Relaxed crystal structures

YNi3CuAl (P2/m), relaxed in r2SCAN:
{"group": "P2/m", "cell": {"a": 4.878, "b": 3.997, "c": 4.975, "beta": 119.06}, "sites": [["Y", "1a", 0, 0, 0], ["Ni", "1f", 0, 0.5, 0.5], ["Ni", "2m", 0.3288, 0, 0.6577], ["Cu", "1e", 0.5, 0.5, 0], ["Al", "1h", 0.5, 0.5, 0.5]]}

YCuGa (Imm2), relaxed in r2SCAN:
{"group": "Imm2", "cell": {"a": 4.342, "b": 6.987, "c": 7.454}, "sites": [["Y", "2a", 0, 0, 0.535], ["Y", "2b", 0, 0.5, 0.4758], ["Ga", "4d", 0, 0.2039, 0.1725], ["Cu", "4d", 0, 0.2844, 0.8398]]}

LaYCu2Ge2 (P-3m1), relaxed in r2SCAN:
{"group": "P-3m1", "cell": {"a": 4.245, "c": 7.882}, "sites": [["Y", "1a", 0, 0, 0], ["La", "1b", 0, 0, 0.5], ["Cu", "2d", "1/3", "2/3", 0.2262], ["Ge", "2d", "1/3", "2/3", 0.7633]]}

YCuGe (P-6m2), relaxed in r2SCAN:
{"group": "P-6m2", "cell": {"a": 4.094, "c": 4.013}, "sites": [["Y", "1a", 0, 0, 0], ["Cu", "1d", "1/3", "2/3", 0.5], ["Ge", "1f", "2/3", "1/3", 0.5]]}

YCuGeH (P-6m2), relaxed in r2SCAN:
{"group": "P-6m2", "cell": {"a": 4.178, "c": 3.794}, "sites": [["Y", "1a", 0, 0, 0], ["Cu", "1d", "1/3", "2/3", 0.5], ["Ge", "1f", "2/3", "1/3", 0.5], ["H", "1c", "1/3", "2/3", 0]]}

Y2Cu2GaGe (P-6m2), relaxed in r2SCAN:
{"group": "P-6m2", "cell": {"a": 4.24, "c": 7.363}, "sites": [["Y", "2g", 0, 0, 0.2476], ["Cu", "1c", "1/3", "2/3", 0], ["Cu", "1d", "1/3", "2/3", 0.5], ["Ga", "1e", "2/3", "1/3", 0], ["Ge", "1f", "2/3", "1/3", 0.5]]}

Y4Cu3Ge5 (P-6m2), relaxed in r2SCAN:
{"group": "P-6m2", "cell": {"a": 8.199, "c": 4.056}, "sites": [["Y", "1a", 0, 0, 0], ["Y", "3j", 0.4978, 0.5022, 0], ["Cu", "3k", 0.1693, 0.8307, 0.5], ["Ge", "3k", 0.8411, 0.1589, 0.5], ["Ge", "1d", "1/3", "2/3", 0.5], ["Ge", "1f", "2/3", "1/3", 0.5]]}

BaYCu2Ge2 (P-3m1), relaxed in r2SCAN:
{"group": "P-3m1", "cell": {"a": 4.357, "c": 8.091}, "sites": [["Y", "1a", 0, 0, 0], ["Ba", "1b", 0, 0, 0.5], ["Cu", "2d", "1/3", "2/3", 0.1857], ["Ge", "2d", "1/3", "2/3", 0.7971]]}

LaYCu2Ge2H2 (P-3m1), relaxed in r2SCAN:
{"group": "P-3m1", "cell": {"a": 4.195, "c": 8.261}, "sites": [["Y", "1a", 0, 0, 0], ["La", "1b", 0, 0, 0.5], ["Cu", "2d", "1/3", "2/3", 0.2452], ["Ge", "2d", "1/3", "2/3", 0.7834], ["H", "2d", "1/3", "2/3", 0.446]]}

Ca2YCu3Ge3 (P-62m), relaxed in PBE:
{"group": "P-62m", "cell": {"a": 7.454, "c": 3.694}, "sites": [["Y", "1a", 0, 0, 0], ["Ca", "2c", "1/3", "2/3", 0], ["Cu", "3g", 0.3321, 0, 0.5], ["Ge", "3g", 0.6681, 0, 0.5]]}

Y3Cu2Ge3 (P-62m), relaxed in PBE:
{"group": "P-62m", "cell": {"a": 6.912, "c": 4.106}, "sites": [["Y", "3f", 0.344, 0, 0], ["Cu", "2d", "1/3", "2/3", 0.5], ["Ge", "3g", 0.6965, 0, 0.5]]}

Y4Cu3Ga2Ge3 (P-6m2), relaxed in PBE:
{"group": "P-6m2", "cell": {"a": 8.366, "c": 3.964}, "sites": [["Y", "1a", 0, 0, 0], ["Y", "3j", 0.5013, 0.4987, 0], ["Cu", "3k", 0.1684, 0.8316, 0.5], ["Ge", "3k", 0.8388, 0.1612, 0.5], ["Ga", "1d", "1/3", "2/3", 0.5], ["Ga", "1f", "2/3", "1/3", 0.5]]}

YCuGeH (P-3m1), relaxed in r2SCAN:
{"group": "P-3m1", "cell": {"a": 4.104, "c": 8.074}, "sites": [["Y", "1a", 0, 0, 0], ["Y", "1b", 0, 0, 0.5], ["Cu", "2d", "1/3", "2/3", 0.2588], ["Ge", "2d", "1/3", "2/3", 0.7743], ["H", "2d", "1/3", "2/3", 0.4616]]}

YScCu2Ge2 (P-3m1), relaxed in r2SCAN:
{"group": "P-3m1", "cell": {"a": 4.153, "c": 7.113}, "sites": [["Sc", "1a", 0, 0, 0], ["Y", "1b", 0, 0, 0.5], ["Cu", "2d", "1/3", "2/3", 0.2128], ["Ge", "2d", "1/3", "2/3", 0.7645]]}
